Relaxed surfaces of MgTi2N3 (P63/mcm)

Miller indices refer to the conventional cell with roughly a = 5.1 Å, c = 10.4 Å. A slab's termination, or an adsorbate's site, needn't be the most stable one. Unless it was free, the lattice is the bulk crystal's, which may come from another functional.

A (10-13) slab (16 Mg, 48 N and 32 Ti atoms, net moment 5.2 μB), relaxed in r2SCAN with the first 36 atoms held:
96
Lattice="5.1354 0 0 2.5677 16.735 0 0 0 25.2948" pbc="T T F"
Ti 4.32 11.168 10.706
N 3.396 13.072 10.844
Mg 2.568 15.056 10.929
N 4.224 0.267 11.044
Ti 3.444 2.237 11.132
N 4.307 4.19 11.233
Ti 5.135 6.098 11.377
N 5.963 8.005 11.52
Ti 1.692 9.958 11.622
N 6.047 11.928 11.71
Mg 5.135 13.874 11.824
N 4.307 15.859 11.909
Ti 0.816 1.027 12.048
N 1.74 2.931 12.187
Mg 2.568 4.916 12.272
N 3.479 6.862 12.386
Ti 4.259 8.832 12.474
N 3.396 10.785 12.576
Ti 2.568 12.692 12.719
N 6.875 14.6 12.863
Ti 6.012 16.553 12.964
N 4.224 1.788 13.052
Mg 5.135 3.734 13.167
N 5.963 5.718 13.252
Ti 1.752 7.622 13.39
N 5.963 9.526 13.529
Mg 5.135 11.51 13.614
N 4.224 13.456 13.728
Ti 3.444 15.426 13.817
N 1.74 0.644 13.918
Ti 2.568 2.552 14.061
N 3.396 4.459 14.205
Ti 4.259 6.412 14.306
N 3.479 8.382 14.395
Mg 2.568 10.328 14.509
N 6.875 12.313 14.594
N 4.444 5.242 7.403
Ti 5.208 3.512 7.531
N 4.149 8.929 7.681
Ti 3.585 7.138 7.768
Mg 5.02 10.948 7.783
N 5.817 12.933 7.919
Mg 2.624 1.826 8.231
Ti 6.621 14.837 8.19
N 5.928 16.564 8.207
N 1.734 3.869 8.273
N 1.838 7.561 8.449
Ti 6.018 5.865 8.622
Ti 2.696 9.698 8.831
N 3.35 11.558 8.827
N 3.26 15.158 8.828
Ti 4.246 13.497 9.044
Mg 5.116 0.617 9.07
N 4.346 2.685 9.05
Ti 3.377 4.601 9.368
N 4.341 6.573 9.533
Mg 5.233 8.51 9.545
N 6.058 10.411 9.589
Ti 6.786 12.341 9.71
N 5.896 14.368 9.952
N 1.7 1.397 10.093
Ti 5.175 16.338 10.119
Ti 0.89 3.361 10.289
N 1.685 5.334 10.381
Mg 2.587 7.277 10.538
N 3.4 9.267 10.542
Ti 5.9 14.192 14.695
Mg 5.121 1.426 14.93
N 6.858 16.118 14.883
N 0.957 3.333 15.041
Ti 1.695 5.29 15.175
Ti 5.102 9.039 15.317
N 5.993 7.24 15.352
N 4.37 10.993 15.486
Ti 3.463 13.026 15.736
N 4.18 14.974 15.843
Mg 2.439 0.166 15.908
N 3.339 2.072 15.875
N 3.368 5.979 16.187
Ti 4.2 4.157 16.311
Mg 2.6 7.978 16.326
Ti 6.006 11.882 16.394
N 1.864 10.211 16.607
N 6.883 13.815 16.594
Ti 7.533 15.644 16.588
Ti 1.692 2.929 16.93
N 0.732 1.215 17.02
N 5.852 4.786 16.995
Mg 4.998 6.738 17.19
N 4.321 8.77 17.249
Ti 3.634 10.513 17.246
N 4.421 12.435 17.512
Mg 5.218 14.435 17.647
Ti 4.104 1.492 17.672
N 6.109 16.418 17.745
N 3.313 3.27 17.944

A (10-12) slab (16 Mg, 48 N and 32 Ti atoms), relaxed in r2SCAN with the first 36 atoms held:
96
Lattice="5.1354 0 0 0 13.4596 0 0 0 27.7753" pbc="T T F"
Ti 2.568 0.852 11.524
Ti 0 7.581 11.524
N 4.307 5.684 11.764
N 3.396 12.413 11.764
Ti 3.444 3.75 12.054
Ti 4.259 10.48 12.054
N 4.224 1.802 12.361
N 3.479 8.531 12.361
Mg 2.568 6.602 12.637
Mg 0 13.332 12.637
N 1.74 4.64 12.949
N 0.828 11.37 12.949
Ti 0.816 2.747 13.193
Ti 1.752 9.477 13.193
N 1.74 0.854 13.437
N 0.828 7.584 13.437
Mg 0 5.622 13.75
Mg 2.568 12.352 13.75
N 4.224 3.692 14.026
N 3.479 10.422 14.026
Ti 3.444 1.744 14.332
Ti 4.259 8.474 14.332
N 3.396 6.54 14.622
N 4.307 13.27 14.622
Ti 2.568 4.642 14.862
Ti 0 11.372 14.862
N 1.74 2.744 15.102
N 0.828 9.474 15.102
Ti 0.876 0.811 15.392
Ti 1.692 7.54 15.392
N 0.912 5.592 15.699
N 1.656 12.322 15.699
Mg 0 3.663 15.975
Mg 2.568 10.392 15.975
N 4.307 1.701 16.287
N 3.396 8.431 16.287
N 3.714 2.706 7.394
N 3.989 9.436 7.393
Ti 4.26 1.051 7.762
Ti 3.443 7.78 7.762
N 4.312 5.772 7.933
N 3.391 12.502 7.933
Ti 4.94 3.994 8.212
Ti 2.763 10.724 8.211
N 0.853 1.496 8.338
N 1.714 8.225 8.337
Ti 0.777 6.653 8.873
Ti 1.79 13.383 8.873
N 1.567 4.751 8.982
N 1 11.481 8.981
Mg 2.466 2.831 9.098
Mg 0.102 9.561 9.098
N 3.426 0.867 9.633
N 4.278 7.597 9.633
Ti 3.314 5.663 9.855
Ti 4.389 12.393 9.855
N 4.263 3.803 10.026
N 3.441 10.533 10.026
Mg 5.129 1.83 10.42
Mg 2.574 8.56 10.42
N 1.642 6.61 10.711
N 0.926 13.34 10.711
Ti 0.86 4.652 11.007
Ti 1.708 11.382 11.007
N 1.723 2.744 11.238
N 0.845 9.474 11.238
Ti 4.345 6.532 16.531
Ti 3.358 13.262 16.531
N 3.407 4.664 16.8
N 4.296 11.394 16.8
Mg 2.569 2.695 17.058
Mg 5.134 9.425 17.058
N 1.645 0.757 17.395
N 0.923 7.487 17.395
Ti 1.683 5.555 17.685
Ti 0.884 12.285 17.685
N 0.803 3.555 17.917
N 1.765 10.284 17.917
Ti 0.016 1.605 18.153
Ti 2.552 8.334 18.152
N 3.403 6.529 18.58
N 4.3 13.259 18.579
Ti 4.307 4.565 18.65
Ti 3.397 11.294 18.65
N 3.362 2.917 19.112
N 4.342 9.647 19.112
Mg 2.571 0.699 19.336
Mg 5.132 7.429 19.337
Ti 1.606 3.393 19.716
N 0.862 5.369 19.658
Ti 0.962 10.123 19.716
N 1.705 12.099 19.658
N 0.897 1.719 20.098
N 1.671 8.449 20.098
Mg 2.34 6.54 20.42
Mg 0.228 13.27 20.421

A (11-22) slab (20 Mg, 60 N and 40 Ti atoms), relaxed in r2SCAN:
120
Lattice="8.8949 0 0 0 11.3321 0 0 0 26.4792" pbc="T T F"
N 2.961 6.794 7.479
N 5.934 6.794 7.479
N 4.447 9.671 7.949
Ti 4.447 7.731 8.28
N 1.406 3.571 8.429
N 7.489 3.571 8.429
N 4.447 3.731 8.358
Ti 0 5.032 8.448
Ti 2.984 5.197 8.375
Ti 5.911 5.197 8.375
Mg 2.997 2.194 8.61
Mg 5.898 2.194 8.61
Mg 1.527 7.756 8.603
Mg 7.368 7.756 8.603
N 1.461 0.47 8.745
N 7.434 0.47 8.745
Ti 0 2.245 8.765
N 4.447 0.703 9.01
Ti 3.09 10.572 9.014
Ti 5.805 10.572 9.014
Ti 0 10.661 9.157
N 1.42 5.861 9.635
N 4.447 5.94 9.601
N 7.475 5.861 9.635
N 0 8.56 9.927
N 2.912 8.646 9.918
N 5.983 8.646 9.918
Ti 1.517 4.01 10.634
Ti 4.447 4.031 10.574
Ti 7.378 4.01 10.634
N 0 2.486 10.667
N 3.007 2.507 10.798
N 5.888 2.507 10.798
Mg 2.982 6.703 10.917
Mg 5.913 6.703 10.917
Mg 1.521 0.993 10.978
Mg 7.374 0.993 10.978
Ti 4.447 1.066 11.01
Ti 0 6.716 10.976
N 0 10.813 11.15
N 3.029 10.844 11.115
N 5.866 10.844 11.115
Ti 1.522 9.295 11.255
Ti 4.447 9.319 11.327
Ti 7.373 9.295 11.255
N 0 4.763 11.875
N 3.011 4.753 11.942
N 5.884 4.753 11.942
N 1.436 7.422 12.225
N 7.459 7.422 12.225
N 4.447 7.396 12.295
Ti 0 2.874 12.867
Ti 2.92 2.866 12.922
Ti 5.974 2.866 12.922
N 4.447 1.396 13.048
N 1.437 1.35 13.086
N 7.458 1.35 13.086
Mg 1.482 5.514 13.239
Ti 4.447 5.514 13.239
Mg 7.413 5.514 13.239
Ti 0 11.18 13.239
Mg 2.967 11.18 13.239
Mg 5.928 11.18 13.239
N 4.447 9.632 13.43
N 1.437 9.678 13.392
N 7.458 9.678 13.392
Ti 0 8.154 13.612
Ti 2.921 8.162 13.556
Ti 5.974 8.162 13.556
N 4.447 3.632 14.183
N 1.436 3.606 14.254
N 7.459 3.606 14.254
N 3.011 6.274 14.537
N 5.884 6.274 14.537
N 0 6.264 14.604
Ti 1.522 1.733 15.224
Ti 4.447 1.709 15.151
Ti 7.373 1.733 15.224
N 0 0.214 15.329
N 3.029 0.184 15.364
N 5.866 0.184 15.364
Ti 0 4.312 15.502
Mg 1.521 10.035 15.5
Ti 4.447 9.962 15.468
Mg 7.374 10.035 15.5
Mg 2.982 4.325 15.562
Mg 5.912 4.325 15.562
N 3.007 8.521 15.681
N 5.888 8.521 15.681
Ti 1.517 7.018 15.844
Ti 7.378 7.018 15.844
N 0 8.542 15.811
Ti 4.447 6.997 15.904
N 2.912 2.382 16.56
N 5.983 2.382 16.56
N 0 2.467 16.552
N 1.42 5.167 16.843
N 7.475 5.167 16.843
N 4.447 5.088 16.877
Ti 0 0.366 17.322
Ti 3.09 0.456 17.465
Ti 5.805 0.456 17.465
N 4.447 10.325 17.469
Ti 0 8.783 17.714
N 1.461 10.558 17.734
N 7.434 10.558 17.734
Mg 1.527 3.272 17.875
Mg 7.368 3.272 17.875
Mg 2.997 8.835 17.869
Mg 5.898 8.835 17.869
Ti 0 5.995 18.031
N 1.405 7.457 18.049
N 7.489 7.457 18.049
Ti 2.984 5.831 18.103
Ti 5.911 5.831 18.103
N 4.447 7.297 18.121
Ti 4.447 3.298 18.198
N 4.447 1.357 18.529
N 2.961 4.234 18.999
N 5.934 4.234 18.999

A (11-21) slab (20 Mg, 60 N and 40 Ti atoms, net moment 2.7 μB), relaxed in r2SCAN with the first 48 atoms held:
120
Lattice="8.8949 0 0 4.4474 10.4229 0 0 0 28.089" pbc="T T F"
N 4.447 5.081 11.626
N 7.461 5.061 11.707
N 10.329 5.061 11.707
N 5.882 10.181 12.067
N 8.895 10.16 12.148
N 11.908 10.181 12.067
Mg 2.965 3.63 12.197
Mg 5.93 3.63 12.197
Ti 8.895 3.63 12.197
N 4.447 7.523 12.246
N 7.461 7.502 12.327
N 10.329 7.502 12.327
N 1.434 2.199 12.688
N 7.461 2.199 12.688
N 4.447 2.179 12.769
Ti 2.93 0.766 13.215
Ti 5.965 0.766 13.215
Ti 8.895 0.751 13.273
Mg 5.93 8.525 13.442
Ti 8.895 8.525 13.442
Mg 11.86 8.525 13.442
Ti 4.447 5.877 13.61
Ti 7.377 5.862 13.668
Ti 10.412 5.862 13.668
N 8.895 4.449 14.114
N 3.013 4.428 14.195
N 5.882 4.428 14.195
N 4.447 9.527 14.637
N 7.461 9.548 14.556
N 10.329 9.548 14.556
Mg 1.482 2.997 14.686
Ti 4.447 2.997 14.686
Mg 7.412 2.997 14.686
N 8.895 6.89 14.735
N 3.013 6.87 14.816
N 5.882 6.87 14.816
N 3.013 1.567 15.176
N 5.882 1.567 15.176
N 8.895 1.546 15.258
Ti 1.517 0.133 15.703
Ti 7.377 0.133 15.703
Ti 4.447 0.118 15.762
Ti 4.447 7.893 15.93
Mg 7.412 7.893 15.93
Mg 10.377 7.893 15.93
Ti 8.895 5.244 16.098
Ti 2.93 5.229 16.157
Ti 5.965 5.229 16.157
N 7.405 8.61 7.611
N 10.385 8.61 7.611
Ti 8.895 9.515 8.467
Mg 6.05 9.803 8.574
Mg 11.74 9.803 8.574
Ti 7.381 7.151 8.763
Ti 10.409 7.151 8.763
Ti 4.447 6.934 8.881
N 3.022 5.65 9.137
N 5.873 5.65 9.137
N 8.895 5.752 9.077
N 8.895 0.268 9.563
N 3.041 0.357 9.613
N 5.854 0.357 9.613
Mg 7.425 4.293 9.646
Mg 10.365 4.293 9.646
N 8.895 8.14 9.82
Ti 4.447 4.223 9.867
N 5.867 8.104 9.874
N 11.923 8.104 9.874
N 3.006 2.898 10.2
N 5.889 2.898 10.2
N 8.895 2.824 10.289
Ti 4.447 1.337 10.54
Ti 1.516 1.485 10.597
Ti 7.379 1.485 10.597
Ti 4.447 9.209 10.987
Mg 7.41 9.167 11
Mg 10.38 9.167 11
Ti 8.895 6.464 11.14
Ti 2.928 6.508 11.214
Ti 5.967 6.508 11.214
N 4.447 3.777 16.622
N 7.457 3.803 16.664
N 10.333 3.803 16.664
N 5.88 8.921 17.036
N 11.909 8.921 17.036
Ti 8.895 2.292 17.113
Mg 2.928 2.372 17.134
Mg 5.967 2.372 17.134
N 8.895 8.963 17.113
N 4.447 6.199 17.422
N 7.405 6.237 17.389
N 10.385 6.237 17.389
N 1.445 0.967 17.652
N 7.45 0.967 17.652
N 4.447 1.009 17.794
Ti 4.447 9.954 18.213
Ti 7.349 9.959 18.157
Ti 10.441 9.959 18.157
Ti 4.447 4.388 18.488
Ti 8.895 7.099 18.539
Mg 5.92 7.351 18.469
Mg 11.869 7.351 18.469
Ti 7.542 4.481 18.621
Ti 10.247 4.481 18.621
N 8.895 3.096 18.985
N 2.972 3.405 19.193
N 5.923 3.405 19.193
Ti 4.447 1.638 19.589
N 8.895 5.582 19.581
N 7.449 8.337 19.627
N 10.341 8.337 19.627
Mg 1.466 1.784 19.698
Mg 7.429 1.784 19.698
N 4.447 8.313 19.694
N 3.027 0.456 20.2
N 5.868 0.456 20.2
N 8.895 0.387 20.338
Ti 5.897 9.436 20.441
Ti 11.893 9.436 20.441
Ti 8.895 9.342 20.459

A (10-12) slab (16 Mg, 48 N and 32 Ti atoms, net moment 1.4 μB), relaxed in r2SCAN:
96
Lattice="5.1354 0 0 0 13.4596 0 0 0 28.5311" pbc="T T F"
N 1.88 2.442 7.381
Ti 2.761 0.828 7.821
N 3.408 12.318 7.838
Ti 3.177 3.624 8.169
Ti 4.078 10.612 8.307
N 4.283 1.7 8.435
N 3.267 8.769 8.365
Mg 2.467 6.828 8.643
Mg 5.134 13.188 8.728
N 1.845 4.749 8.939
N 0.7 11.085 8.953
Ti 0.832 2.676 9.131
Ti 1.71 9.457 9.389
N 1.733 0.741 9.469
N 0.806 7.659 9.523
Mg 0.109 5.676 9.791
Mg 2.514 12.296 9.836
N 4.279 3.748 9.933
N 3.415 10.452 10.183
Ti 3.475 1.739 10.433
Ti 4.272 8.463 10.361
N 3.441 6.573 10.58
N 4.315 13.242 10.71
Ti 2.63 4.72 10.884
N 1.753 2.739 11.07
Ti 5.098 11.381 11.073
N 0.816 9.457 11.264
Ti 0.893 0.817 11.438
Ti 1.71 7.558 11.501
N 0.968 5.604 11.73
N 1.638 12.307 11.769
Mg 0.047 3.687 11.972
Mg 2.548 10.369 12.103
N 4.321 1.743 12.315
N 3.404 8.394 12.369
Ti 4.354 6.55 12.605
Ti 3.358 13.274 12.599
N 3.439 4.669 12.784
N 4.293 11.345 12.868
Mg 2.585 2.718 13.108
Mg 5.135 9.374 13.2
N 1.661 0.78 13.398
N 0.923 7.451 13.464
Ti 1.729 5.526 13.732
Ti 0.88 12.263 13.754
N 0.86 3.628 13.997
N 1.74 10.309 14.063
Ti 0.012 1.717 14.204
Ti 2.58 8.419 14.327
N 3.428 6.508 14.534
N 4.308 13.287 14.468
Ti 4.297 4.61 14.799
Ti 3.448 11.333 14.777
N 3.49 2.685 15.067
N 4.228 9.356 15.134
Mg 2.567 0.762 15.331
Mg 0.017 7.418 15.423
N 0.871 5.467 15.747
N 1.725 12.251 15.663
Ti 1.787 3.587 15.926
Ti 0.791 10.322 15.932
N 0.837 1.743 16.162
N 1.753 8.393 16.216
Mg 5.115 13.227 16.428
Mg 2.615 6.45 16.559
N 3.536 4.532 16.802
N 4.205 11.288 16.762
Ti 4.277 2.578 17.03
Ti 3.46 9.32 17.093
N 3.383 0.679 17.267
N 4.32 7.397 17.461
Ti 2.53 12.215 17.458
Ti 0.062 5.416 17.647
N 1.747 10.354 17.821
N 0.874 3.563 17.952
Ti 0.907 8.397 18.098
Ti 1.704 1.673 18.17
N 0.847 13.144 18.348
N 1.711 6.388 18.598
Mg 2.676 4.461 18.74
Mg 5.082 11.3 18.695
N 3.374 2.477 19.008
Ti 4.277 0.679 19.142
N 4.301 9.395 19.062
Ti 3.399 7.46 19.4
N 4.413 5.387 19.592
N 3.267 12.511 19.578
Mg 2.566 10.408 19.803
Mg 5.035 3.308 19.888
N 1.715 8.436 20.096
N 0.699 1.368 20.167
Ti 1.51 12.984 20.225
Ti 0.609 6.512 20.362
Ti 0.193 9.308 20.71
N 0.841 11.278 20.693
N 4.448 7.694 21.15

A (10-14) slab (20 Mg, 60 N and 40 Ti atoms), relaxed in r2SCAN with the first 48 atoms held:
120
Lattice="5.1354 0 0 0 20.4577 0 0 0 26.0674" pbc="T T F"
Mg 2.568 3.783 11.01
Ti 3.444 8.928 10.993
Mg 2.568 14.012 11.01
Ti 1.692 19.157 10.993
N 0.828 0.622 11.35
N 4.307 10.851 11.35
N 1.74 5.739 11.355
N 3.396 15.968 11.355
Ti 0 2.494 11.742
Ti 0.816 7.608 11.742
Ti 0 12.723 11.742
Ti 4.32 17.837 11.742
N 4.307 4.366 12.135
N 1.74 9.478 12.129
N 0.828 14.595 12.135
N 3.396 19.706 12.129
Mg 2.568 1.205 12.474
Ti 3.444 6.289 12.491
Mg 2.568 11.434 12.474
Ti 1.692 16.518 12.491
N 1.656 3.119 12.843
N 4.224 8.23 12.837
N 3.479 13.348 12.843
N 0.912 18.459 12.837
Ti 0.876 5.061 13.189
Mg 0 10.145 13.206
Ti 4.259 15.289 13.189
Mg 0 20.373 13.206
N 1.74 6.983 13.546
N 3.396 17.212 13.546
N 4.307 1.872 13.551
N 0.828 12.101 13.551
Ti 3.383 3.741 13.938
Ti 2.568 8.855 13.938
Ti 1.752 13.97 13.938
Ti 2.568 19.084 13.938
N 1.74 0.499 14.331
N 4.307 5.61 14.325
N 3.396 10.728 14.331
N 0.828 15.839 14.325
Ti 0.876 2.421 14.687
Mg 0 7.566 14.67
Ti 4.259 12.65 14.687
Mg 0 17.795 14.67
N 1.656 4.363 15.033
N 0.912 9.48 15.039
N 3.479 14.592 15.033
N 4.224 19.709 15.039
Ti 5.101 0.396 7.594
Ti 0.034 10.625 7.594
N 0.729 2.119 7.702
N 4.406 12.348 7.702
Mg 2.549 9.086 8.061
Mg 2.587 19.315 8.061
Ti 1.584 3.966 8.29
Ti 3.551 14.195 8.29
N 3.443 0.736 8.386
N 1.693 10.965 8.386
N 1 5.708 8.48
N 4.135 15.936 8.48
Mg 0.047 7.59 8.735
Mg 5.088 17.819 8.735
Ti 4.277 2.605 8.974
N 3.321 4.316 9.033
N 4.326 9.646 9.011
Ti 0.858 12.834 8.974
N 1.814 14.544 9.033
N 0.809 19.875 9.011
Ti 1.761 1.286 9.565
Ti 3.374 11.515 9.565
Ti 2.454 6.37 9.687
Ti 2.682 16.599 9.687
N 1.746 8.229 9.848
N 3.39 18.458 9.848
N 0.813 3.188 9.974
N 4.322 13.417 9.974
Mg 5.055 5.103 10.255
Ti 0.872 10.166 10.318
Mg 0.08 15.332 10.255
Ti 4.264 20.395 10.318
N 4.209 6.984 10.561
N 0.926 17.213 10.561
N 3.462 1.871 10.666
N 1.674 12.1 10.666
Mg 2.558 6.325 15.392
Mg 2.578 16.554 15.392
Ti 3.454 1.162 15.46
Ti 1.681 11.39 15.46
N 3.418 8.213 15.675
N 1.717 18.442 15.675
N 4.27 3.1 15.789
N 0.865 13.328 15.789
Ti 0.03 4.911 16.081
Ti 5.105 15.14 16.081
Ti 4.229 10.141 16.247
Ti 0.906 20.37 16.247
N 1.749 1.781 16.423
N 0.754 6.754 16.421
N 3.386 12.009 16.423
N 4.381 16.983 16.421
Mg 2.548 3.713 16.877
Mg 2.587 13.942 16.877
N 4.37 0.513 17.142
Ti 1.666 8.906 17.124
N 0.765 10.742 17.142
Ti 3.47 19.135 17.124
N 3.315 5.829 17.413
N 1.821 16.058 17.413
Ti 4.28 7.521 17.517
Ti 0.856 17.749 17.517
Mg 0.154 2.35 17.597
Mg 4.981 12.579 17.597
N 3.377 9.271 17.803
N 1.759 19.5 17.803
N 0.81 4.342 17.886
N 4.326 14.571 17.886
Ti 1.546 6.067 18.127
Ti 3.589 16.296 18.127
N 0.794 7.805 18.564
N 4.341 18.034 18.564
